Relaxed surfaces of Zn19Hf20N40 (Cm)

Miller indices refer to the conventional cell with roughly a = 12.0 Å, b = 16.2 Å, c = 11.2 Å, beta = 118.0°. A slab's termination, or an adsorbate's site, needn't be the most stable one. Unless it was free, the lattice is the bulk crystal's, which may come from another functional.

A (021) slab (40 Hf, 80 N and 38 Zn atoms), relaxed in r2SCAN with the first 59 atoms held:
158
Lattice="11.9644 0 0 0.6963 12.8156 0 0 0 28.0007" pbc="T T F"
N 8.384 12.475 11.725
Zn 3.346 4.859 11.772
Hf 5.419 7.571 11.905
N 4.906 12.69 11.896
N 6.335 2.639 12.049
Zn 2.008 7.831 12.091
N 2.876 2.838 12.212
Hf 4.154 10.532 12.227
Zn 0.718 10.774 12.34
N 5.04 5.558 12.359
Hf 2.103 0.66 12.491
N 1.563 5.777 12.521
Zn 10.657 0.916 12.658
N 3.709 8.522 12.674
N 12.192 8.712 12.836
Hf 0.813 3.621 12.851
Zn 9.318 3.84 13.031
N 2.404 11.451 12.979
N 10.891 11.679 13.147
Hf 11.447 6.567 13.169
N 0.378 1.603 13.289
Zn 7.971 6.837 13.378
N 8.847 1.806 13.464
Hf 10.136 9.517 13.468
N 11.025 4.541 13.604
Zn 6.7 9.676 13.684
N 7.548 4.757 13.78
Hf 8.808 12.459 13.786
N 9.704 7.494 13.908
N 6.17 7.69 13.966
Zn 5.357 12.68 13.979
Hf 6.781 2.599 14.109
N 8.387 10.436 14.221
Zn 3.346 2.809 14.28
N 4.909 10.645 14.41
N 6.367 0.568 14.548
Hf 5.535 5.599 14.469
Zn 2.05 5.772 14.61
N 2.882 0.773 14.721
N 5.04 3.523 14.848
Hf 4.238 8.491 14.777
Zn 0.702 8.702 14.912
N 1.563 3.725 15.03
Hf 2.826 11.427 15.048
N 3.753 6.476 15.186
Zn 11.339 11.66 15.226
N 12.215 6.662 15.338
Hf 0.812 1.564 15.359
Zn 9.316 1.791 15.532
N 2.401 9.41 15.473
N 10.888 9.621 15.65
Hf 11.447 4.517 15.676
N 1.081 12.357 15.803
Zn 7.971 4.776 15.899
Hf 10.079 7.47 15.999
N 9.561 12.568 15.969
N 11.024 2.489 16.08
N 7.533 2.683 16.288
Hf 8.781 10.359 16.301
N 10.469 12.107 7.52
N 1.464 9.754 7.596
Zn 11.088 4.538 7.909
Hf 0.867 7.827 7.993
N 0.395 5.815 8.146
N 10.147 2.97 8.217
Hf 11.746 10.643 8.292
Zn 9.358 7.838 8.351
N 8.822 5.943 8.528
N 11.052 8.667 8.529
Hf 9.531 1.035 8.605
Zn 8.039 10.836 8.639
N 7.596 8.869 8.796
N 9.766 11.647 8.836
Zn 6.021 0.952 8.951
Hf 8.322 3.924 8.953
N 7.697 1.813 9.13
N 6.291 11.801 9.1
Hf 6.951 6.764 9.227
Zn 4.726 3.865 9.284
N 4.286 1.917 9.43
N 6.397 4.729 9.463
Hf 5.64 9.717 9.504
Zn 2.176 9.903 9.479
Zn 3.454 6.709 9.585
N 2.975 4.812 9.749
N 5.067 7.68 9.681
N 1.631 7.754 9.927
Hf 4.292 12.667 9.869
N 3.829 10.611 10.088
Hf 2.315 2.724 10.181
Hf 0.845 5.612 10.171
Zn 10.757 2.861 10.295
N 12.204 10.682 10.324
N 1.859 0.743 10.428
N 10.077 0.974 10.635
Zn 9.383 5.928 10.598
N 0.478 3.608 10.721
Hf 11.464 8.625 10.738
N 8.859 3.904 10.946
Zn 8.039 8.858 10.92
Hf 10.267 11.626 10.946
N 11.096 6.577 11.057
N 7.524 6.826 11.216
Zn 6.712 11.773 11.228
Hf 8.078 1.667 11.337
N 9.739 9.575 11.352
N 6.221 9.748 11.495
Zn 4.672 1.9 11.587
Hf 6.758 4.645 11.668
N 9.71 5.404 16.42
N 6.165 5.523 16.527
Zn 5.371 10.578 16.612
Hf 6.931 0.573 16.673
Zn 3.471 0.582 16.791
N 8.435 8.396 16.767
N 4.853 8.602 16.884
Hf 5.563 3.487 16.956
Zn 2.087 3.755 17.012
N 7.071 11.348 17.097
Hf 4.377 6.475 17.205
N 3.531 11.528 17.159
N 5.071 1.417 17.441
Zn 0.706 6.884 17.408
N 1.549 1.679 17.527
Hf 2.83 9.477 17.683
N 3.754 4.378 17.756
Hf 1.4 12.271 17.829
N 0.293 4.601 17.874
Zn 11.32 9.58 17.978
N 2.472 7.335 18.095
N 10.869 7.544 18.102
Hf 11.307 2.413 18.151
N 1.067 10.323 18.221
N 9.547 10.519 18.449
Zn 10.065 12.528 18.421
Hf 10.053 5.418 18.476
N 11.084 0.467 18.6
N 7.557 0.65 18.797
Hf 8.805 8.338 18.754
Zn 8.059 2.665 18.856
N 9.772 3.442 18.93
Zn 5.599 8.518 18.861
Zn 2.55 1.903 19.069
N 6.233 3.577 19.145
Zn 6.807 5.539 19.081
Hf 7.557 11.297 19.106
N 8.468 6.372 19.242
N 5.01 6.521 19.341
Zn 1.334 5.044 19.377
Hf 5.511 1.357 19.455
N 7.166 9.337 19.529
N 3.769 9.335 19.714
Hf 4.235 4.313 19.755
Hf 3.248 7.31 19.962
Zn 4.709 10.876 20.042
N 5.909 12.237 20.01
N 3.837 2.36 20.23
N 2.629 5.442 20.597

A (010) slab (40 Hf, 80 N and 38 Zn atoms), relaxed in r2SCAN:
158
Lattice="11.2413 0 0 5.6259 10.5591 0 0 0 29.6223" pbc="T T F"
N 2.613 3.288 7.438
N 8.243 3.294 7.442
Zn 3.537 4.871 7.396
Zn 9.189 4.87 7.365
N 8.231 8.583 7.439
N 13.887 8.58 7.427
Zn 14.839 10.134 7.36
Zn 9.185 10.157 7.377
N 4.785 0.973 7.625
N 10.403 0.97 7.624
N 4.782 6.229 7.639
N 10.389 6.268 7.602
Hf 12.113 7.561 7.649
Hf 6.511 2.207 7.716
Hf 12.146 2.183 7.705
Hf 6.511 7.473 7.714
Hf 9.285 2.313 8.995
Hf 3.65 2.352 9.04
Hf 14.868 7.517 9.013
Hf 9.286 7.597 8.989
N 5.573 3.335 9.09
N 11.187 3.328 9.061
N 13.004 6.452 9.061
N 5.559 8.61 9.063
N 11.169 8.627 9.072
N 1.805 1.083 9.164
N 7.429 1.103 9.173
Zn 11.385 5.247 9.175
N 7.44 6.383 9.166
Zn 5.622 5.26 9.316
Zn 5.662 10.53 9.26
Zn 11.29 10.536 9.253
N 2.785 3.308 10.706
N 8.404 3.387 10.713
N 14.016 8.631 10.708
N 8.429 8.679 10.711
Zn 2.805 0.038 10.792
N 4.653 1.041 10.803
N 10.242 1.034 10.792
Hf 6.53 2.427 10.815
Hf 12.187 2.468 10.804
Zn 8.434 5.312 10.773
N 10.271 6.318 10.786
N 4.751 6.41 10.802
Hf 12.166 7.612 10.791
Hf 6.509 7.744 10.808
Zn 14.049 10.553 10.794
Hf 9.34 2.433 12.335
Hf 3.693 2.468 12.314
Hf 14.935 7.612 12.291
Hf 9.339 7.713 12.326
Zn 5.561 0.065 12.421
Zn 11.184 0.066 12.415
N 1.82 1.084 12.37
N 7.447 1.085 12.363
N 5.584 3.421 12.382
N 11.196 3.422 12.392
Zn 5.546 5.343 12.371
Zn 11.249 5.346 12.408
N 7.464 6.38 12.358
N 13.018 6.452 12.45
N 5.563 8.701 12.393
N 11.2 8.702 12.352
Zn 13.979 5.346 13.933
Zn 2.771 0.069 13.997
Zn 8.411 0.073 14.005
N 4.641 1.086 14.033
N 10.261 1.104 14.014
Hf 6.522 2.438 14.032
Hf 12.133 2.438 14.04
N 2.764 3.419 13.996
N 8.376 3.428 13.964
Zn 8.395 5.355 13.975
N 4.643 6.358 14.02
N 10.26 6.379 14.025
Hf 6.516 7.725 14.022
Hf 12.154 7.77 14.004
N 8.394 8.696 13.984
N 14.028 8.707 13.985
Zn 5.582 0.075 15.647
N 1.83 1.078 15.603
N 7.447 1.099 15.597
Hf 3.704 2.445 15.601
Hf 9.341 2.49 15.618
N 5.581 3.416 15.639
N 11.215 3.427 15.637
Zn 5.584 5.348 15.625
Zn 11.224 5.353 15.617
N 7.454 6.365 15.59
N 13.074 6.384 15.608
Hf 9.335 7.718 15.59
Hf 14.946 7.718 15.582
N 5.576 8.699 15.626
Zn 11.166 0.067 15.689
N 11.189 8.707 15.659
Zn 8.436 0.066 17.214
N 10.205 1.172 17.173
N 2.751 3.421 17.229
Zn 8.374 5.344 17.201
Zn 13.997 5.345 17.207
N 8.397 8.7 17.241
N 14.009 8.701 17.23
Zn 2.733 0.064 17.251
N 4.651 1.101 17.264
Hf 12.122 2.332 17.332
Hf 6.526 2.433 17.296
N 8.387 3.422 17.27
N 4.633 6.363 17.253
N 10.26 6.365 17.259
Hf 6.506 7.748 17.309
Hf 12.153 7.712 17.288
Zn 5.621 0.032 18.849
N 7.458 1.039 18.836
N 1.938 1.131 18.82
Hf 9.353 2.332 18.831
Hf 3.696 2.464 18.814
Zn 5.618 5.318 18.83
Zn 11.236 5.273 18.828
N 7.466 6.321 18.82
N 13.055 6.313 18.83
Hf 9.343 7.707 18.808
Hf 15 7.747 18.819
N 5.616 3.399 18.911
N 11.203 3.351 18.914
N 5.598 8.587 18.916
N 11.217 8.667 18.91
Zn 8.435 10.539 20.307
Zn 2.849 5.25 20.362
Zn 8.477 5.257 20.37
N 10.242 6.382 20.449
Zn 14.198 10.526 20.448
N 4.627 1.104 20.456
N 4.618 6.363 20.458
N 8.386 8.615 20.532
N 10.191 1.172 20.561
Hf 12.055 2.238 20.61
Hf 6.473 2.318 20.633
N 2.746 3.331 20.559
N 8.356 3.347 20.551
Hf 6.463 7.632 20.583
Hf 12.098 7.593 20.627
N 14 8.607 20.561
Hf 3.698 2.193 21.908
Hf 9.324 7.486 21.906
Hf 14.959 7.462 21.918
N 1.969 0.95 21.983
N 7.576 0.989 22.02
Hf 9.3 2.281 21.973
N 13.216 6.249 21.998
N 7.598 6.253 21.998
N 5.418 3.303 22.183
N 11.074 3.3 22.195
Zn 6.372 4.878 22.246
N 5.426 8.567 22.184
N 11.056 8.573 22.18
Zn 6.35 10.151 22.227
Zn 12.026 4.854 22.263
Zn 12.002 10.149 22.257

A (20-1) slab (40 Hf, 80 N and 38 Zn atoms), relaxed in r2SCAN with the first 59 atoms held:
158
Lattice="12.8345 0 0 -2.5787 12.5728 0 0 0 26.8457" pbc="T T F"
N -1.733 11.883 11.37
N 2.865 1.844 11.507
N 4.906 4.361 11.504
N 6.969 6.89 11.504
N 9.025 9.396 11.507
Zn 6.97 4.783 11.849
Zn 4.921 2.261 11.862
Zn 9.03 7.298 11.862
Zn -1.735 9.869 11.878
Zn 0.24 12.29 11.878
N 8.594 1.385 12.004
N 10.626 3.876 12.004
N -0.144 6.437 12.007
N 1.904 8.916 12.007
N 3.921 11.421 12.007
Hf -0.177 4.317 12.293
Hf 1.903 6.827 12.338
Hf 3.951 9.337 12.338
Hf 5.991 11.879 12.293
Hf 10.695 1.746 12.402
N -0.018 2.225 12.944
N 8.073 12.144 12.944
N 2.044 4.629 12.979
N 4.087 7.136 13.002
N 6.132 9.641 12.979
Zn 1.994 2.489 13.378
Zn 4.098 5.034 13.361
Zn 6.148 7.547 13.361
Zn 8.218 10.12 13.378
N 5.716 1.618 13.501
N 7.783 4.121 13.467
N 9.819 6.648 13.501
N -0.958 9.165 13.494
N 1.085 11.67 13.494
Hf 7.766 2.043 13.824
Hf 9.815 4.554 13.824
Hf -0.973 7.078 13.838
Hf 1.081 9.588 13.838
Hf 3.127 12.104 13.838
N 9.962 2.343 14.487
N -0.83 4.876 14.473
N 1.225 7.378 14.484
N 3.274 9.89 14.484
N 5.312 12.406 14.473
Zn 10.005 0.207 14.813
Zn 12.063 2.73 14.813
Zn 1.237 5.262 14.836
Zn 5.35 10.304 14.836
Zn 3.296 7.781 14.878
N 2.845 1.879 14.995
N 4.881 4.378 14.993
N 6.948 6.912 14.993
N 8.986 9.409 14.995
N -1.76 11.905 15.05
Hf 4.887 2.3 15.325
Hf 6.913 4.83 15.289
Hf 8.985 7.323 15.325
Hf -1.806 9.884 15.301
Hf 0.211 12.356 15.301
N 4.484 0.532 7.579
N 6.537 3.042 7.574
N 8.589 5.558 7.574
N 10.635 8.074 7.579
N -0.132 10.577 7.553
Hf 6.407 1.054 8.072
Hf 8.461 3.568 8.068
Hf 10.511 6.085 8.072
Hf -0.271 8.593 8.068
Hf 1.784 11.112 8.068
N 8.628 1.346 8.6
N 10.671 3.851 8.6
N -0.111 6.366 8.589
N 1.941 8.886 8.6
N 3.997 11.402 8.589
N 1.476 0.9 9.046
N 3.535 3.395 9.035
N 5.588 5.911 9.033
N 7.64 8.428 9.035
N 9.67 10.946 9.046
Zn 10.503 1.902 9.115
Zn -0.285 4.406 9.062
Zn 1.761 6.933 9.08
Zn 3.818 9.455 9.08
Zn 5.883 11.967 9.062
Hf 3.451 1.363 9.192
Hf 5.508 3.877 9.18
Hf 7.564 6.398 9.18
Hf 9.614 8.918 9.192
Hf -1.192 11.442 9.164
N 5.752 1.595 10
N 7.797 4.109 9.992
N 9.849 6.618 10
N -0.932 9.131 9.988
N 1.124 11.651 9.988
Zn 7.74 2.073 10.445
Zn 9.78 4.574 10.445
Zn -1.005 7.106 10.442
Zn 1.042 9.62 10.447
Zn 3.092 12.129 10.442
N 11.461 1.12 10.547
N 0.673 3.64 10.499
N 2.722 6.159 10.517
N 4.77 8.669 10.517
N 6.826 11.183 10.499
Hf 2.743 4.033 10.788
Hf 4.807 6.548 10.781
Hf 6.856 9.075 10.788
Hf 0.706 1.485 10.864
Hf 8.943 11.583 10.864
N 5.028 0.09 16.006
N 7.082 2.591 16.002
N 9.141 5.114 16.002
N 11.177 7.629 16.006
N 0.406 10.138 15.988
Zn 7.132 0.474 16.405
Zn 9.182 2.98 16.407
Zn 11.224 5.491 16.405
Zn 0.44 8.034 16.402
Zn 2.474 10.528 16.402
N -0.03 2.137 16.498
N 2.028 4.648 16.479
N 6.11 9.652 16.479
N 8.157 12.172 16.498
N 4.071 7.148 16.552
Hf 12.751 0.068 16.735
Hf 1.972 2.625 16.779
Hf 8.081 10.114 16.779
Hf 4.084 5.111 16.945
Hf 6.069 7.545 16.945
N 6.327 5.308 17.418
N 2.239 0.265 17.594
N 4.274 2.8 17.611
N 8.371 7.823 17.611
N 10.446 10.327 17.594
Zn 4.174 0.791 17.669
Zn 6.242 3.326 17.666
Zn 8.251 5.79 17.666
Zn 10.32 8.325 17.669
Zn -0.446 10.833 17.657
N 9.998 2.314 18.007
N -0.831 4.834 18.023
N 1.252 7.412 18.002
N 3.246 9.857 18.002
N 5.353 12.416 18.023
Hf 1.149 5.429 18.225
Hf 5.168 10.357 18.225
Hf 9.867 0.306 18.284
Hf 11.939 2.846 18.284
Hf 3.255 7.814 18.367
N 12.178 0.535 18.948
N 1.371 3.02 18.935
N 3.249 5.588 18.879
N 5.435 8.268 18.879
N 7.573 10.623 18.935
Zn 1.211 1.081 19.177
Zn 3.194 3.681 19.237
Zn 7.292 8.704 19.237
Zn 9.44 11.169 19.177

A (110) slab (40 Hf, 80 N and 38 Zn atoms), relaxed in r2SCAN with the first 87 atoms held:
158
Lattice="10.0797 0 0 -3.1371 10.7947 0 0 0 32.988" pbc="T T F"
N 0.846 0.265 12.036
Hf 2.411 1.671 11.985
N -0.71 5.648 12.04
Hf 0.851 7.073 11.977
N 4.164 3.155 12.232
Zn 5.737 4.598 12.18
N 2.602 8.56 12.224
Zn 4.196 9.997 12.221
Hf -1.283 9.391 12.823
N 8.858 2.564 12.914
Hf 0.322 3.993 12.861
N 7.264 7.963 12.928
N 3.648 0.084 13.091
Zn 5.228 1.511 13.077
N 2.074 5.481 13.112
Zn 3.662 6.907 13.076
Hf -1.772 6.326 13.743
Hf -0.167 0.912 13.841
N 6.739 4.919 13.795
N 5.206 10.293 13.838
N 1.558 2.405 14.005
Zn 3.129 3.838 13.965
N -0.011 7.797 13.978
Zn 1.552 9.249 13.964
Hf 7.77 3.222 14.59
N 6.225 1.799 14.698
N 4.676 7.211 14.682
Hf 6.264 8.687 14.71
Zn 1.031 6.153 14.846
N -2.061 10.081 14.758
Zn 2.579 0.712 14.881
N -0.544 4.733 14.867
Hf 5.7 5.568 15.511
Hf 7.35 0.167 15.578
N 4.145 4.13 15.581
N 2.572 9.543 15.571
N 8.95 1.732 15.692
Zn -1.059 8.541 15.73
Zn 0.481 3.042 15.766
N 7.459 7.048 15.771
Hf 5.184 2.476 16.397
Hf 3.593 7.879 16.35
N 3.633 1.045 16.458
N 2.03 6.423 16.469
N 6.923 3.974 16.638
Zn 8.509 5.398 16.613
N 5.263 9.28 16.627
Hf 3.092 4.795 17.289
N -0.027 8.768 17.341
Hf 1.535 10.194 17.284
N 1.525 3.376 17.351
N 6.422 0.889 17.54
Zn 8.046 2.311 17.47
N 4.831 6.275 17.527
Zn 6.399 7.78 17.506
Hf 2.532 1.688 18.151
N -0.557 5.689 18.233
Hf 0.997 7.122 18.171
N 1.048 0.3 18.29
N 4.327 3.206 18.416
Zn 5.905 4.64 18.374
N 2.738 8.596 18.413
Zn 4.389 10.015 18.359
Hf -1.119 9.467 19.024
N 9.003 2.62 19.114
Hf 0.482 4.041 19.06
N 7.423 8.004 19.123
N 3.812 0.124 19.302
Zn 5.382 1.564 19.269
N 2.232 5.523 19.306
Zn 3.81 6.976 19.265
Hf -0.036 0.942 19.891
Hf -1.61 6.365 19.938
N 6.933 4.918 19.978
N 5.337 10.318 20.009
N 1.707 2.458 20.188
Zn 3.289 3.869 20.16
N 0.149 7.829 20.192
Zn 1.722 9.269 20.158
Hf 7.952 3.278 20.827
Hf 6.375 8.671 20.835
N 6.391 1.853 20.89
N 4.809 7.264 20.886
Zn 2.758 0.803 21.03
N -0.377 4.765 21.074
Zn 1.217 6.202 21.071
N -1.952 10.155 21.082
N 5.187 10.209 7.572
N 1.289 2.038 7.763
Hf -0.183 0.662 7.856
N 6.229 1.939 8.435
N 4.552 7.179 8.547
N -0.732 4.573 8.714
Hf 6.001 8.578 8.658
Zn 2.343 0.811 8.799
N -2.281 10.041 8.831
Hf 7.842 3.163 8.853
Hf 6.978 0.126 9.047
Zn 0.657 5.707 9.05
Zn 0.64 3.078 9.312
N 2.38 9.521 9.344
N 4.046 4.162 9.438
N 8.868 1.517 9.518
Hf 5.45 5.651 9.508
N 7.243 7.04 9.618
Zn -1.464 8.483 9.771
Hf 5.004 2.473 10.021
Hf 3.328 7.896 10.062
N 1.874 6.39 10.229
N 3.482 1.019 10.254
N 6.828 3.92 10.448
Zn 8.36 5.515 10.367
N 5.164 9.308 10.429
Zn 6.631 10.753 10.583
Hf 1.402 10.162 11.042
N 1.371 3.314 11.126
Hf 2.956 4.691 11.081
N -0.167 8.703 11.118
N 6.254 0.819 11.282
N 4.694 6.231 11.341
Zn 6.18 7.684 11.402
Zn 7.704 2.126 11.497
Hf 7.428 0.166 21.613
Hf 5.877 5.665 21.631
N 4.296 4.162 21.783
Zn -0.898 8.536 21.844
N 2.745 9.575 21.811
N 7.558 7.075 21.941
N 9.126 1.67 22.023
Zn 0.701 3.172 21.952
Hf 5.289 2.516 22.521
N 3.752 1.144 22.645
Hf 3.808 7.863 22.69
Zn 0.114 0.038 22.803
N 2.157 6.471 22.765
Zn -1.37 5.557 22.91
N 7.157 4.015 22.963
N 5.49 9.375 22.971
Hf 3.266 4.741 23.435
N 0.099 8.916 23.474
Hf 1.676 10.246 23.494
Zn 8.034 2.302 23.562
N 1.694 3.493 23.583
N 5.029 6.292 23.667
Zn 6.63 7.652 23.784
N 6.579 0.962 23.966
Hf 2.591 1.776 24.228
Hf 1.14 7.333 24.254
N 1.115 0.319 24.403
Zn 5.909 4.673 24.399
N 2.738 8.632 24.541
Zn 4.272 9.975 24.457
N 4.462 3.271 24.583
N -0.894 6.726 24.657
N -1.828 7.623 24.984
Hf -0.946 9.678 25.113
Zn 5.184 1.579 25.348
N 3.734 0.243 25.414
